Relaxed structures: I41/amd YSi2(001) on F-43m CdS(110)

3 cells of YSi2(001) on 2 of CdS(110), with [010] along [1-10]; the film is strained by +4.9% and −1.1% in the plane and −2.7% along its normal. The learned potential PET-MAD placed the film on the substrate, for up to three pairs of terminations. DFT then relaxed up to 6 Å on each side of the interface, with the rest of the substrate held and the rest of the film rigid, and the same atoms of each slab alone.

The strained slab of I41/amd YSi2(001) alone (24 Si and 12 Y atoms), relaxed in r2SCAN+rVV10:
36
Lattice="4.1451 0 0 0 11.7241 0 0 0 25.92" pbc="T T F"
Si 4.136 0.591 6.61
Si 4.136 4.499 6.61
Si 4.136 8.407 6.609
Y 2.063 2.545 7.727
Y 2.063 6.453 7.727
Y 2.063 10.361 7.727
Si 4.135 0.591 8.864
Si 4.135 4.499 8.864
Si 4.135 8.407 8.864
Si 4.139 2.545 10.125
Si 4.139 6.453 10.125
Si 4.139 10.361 10.125
Y 2.066 0.591 11.288
Y 2.066 4.499 11.288
Y 2.066 8.407 11.288
Si 4.138 2.544 12.398
Si 4.138 6.452 12.398
Si 4.138 10.36 12.398
Si 2.066 2.545 13.514
Si 2.066 6.453 13.514
Si 2.066 10.361 13.514
Y 4.134 0.589 14.681
Y 4.134 4.497 14.681
Y 4.134 8.405 14.681
Si 2.063 2.542 15.809
Si 2.063 6.45 15.809
Si 2.063 10.358 15.809
Si 2.069 0.589 17.077
Si 2.069 4.497 17.077
Si 2.069 8.405 17.077
Y 4.141 2.544 18.234
Y 4.141 6.452 18.234
Y 4.141 10.36 18.234
Si 2.066 0.586 19.354
Si 2.066 4.494 19.354
Si 2.066 8.402 19.354
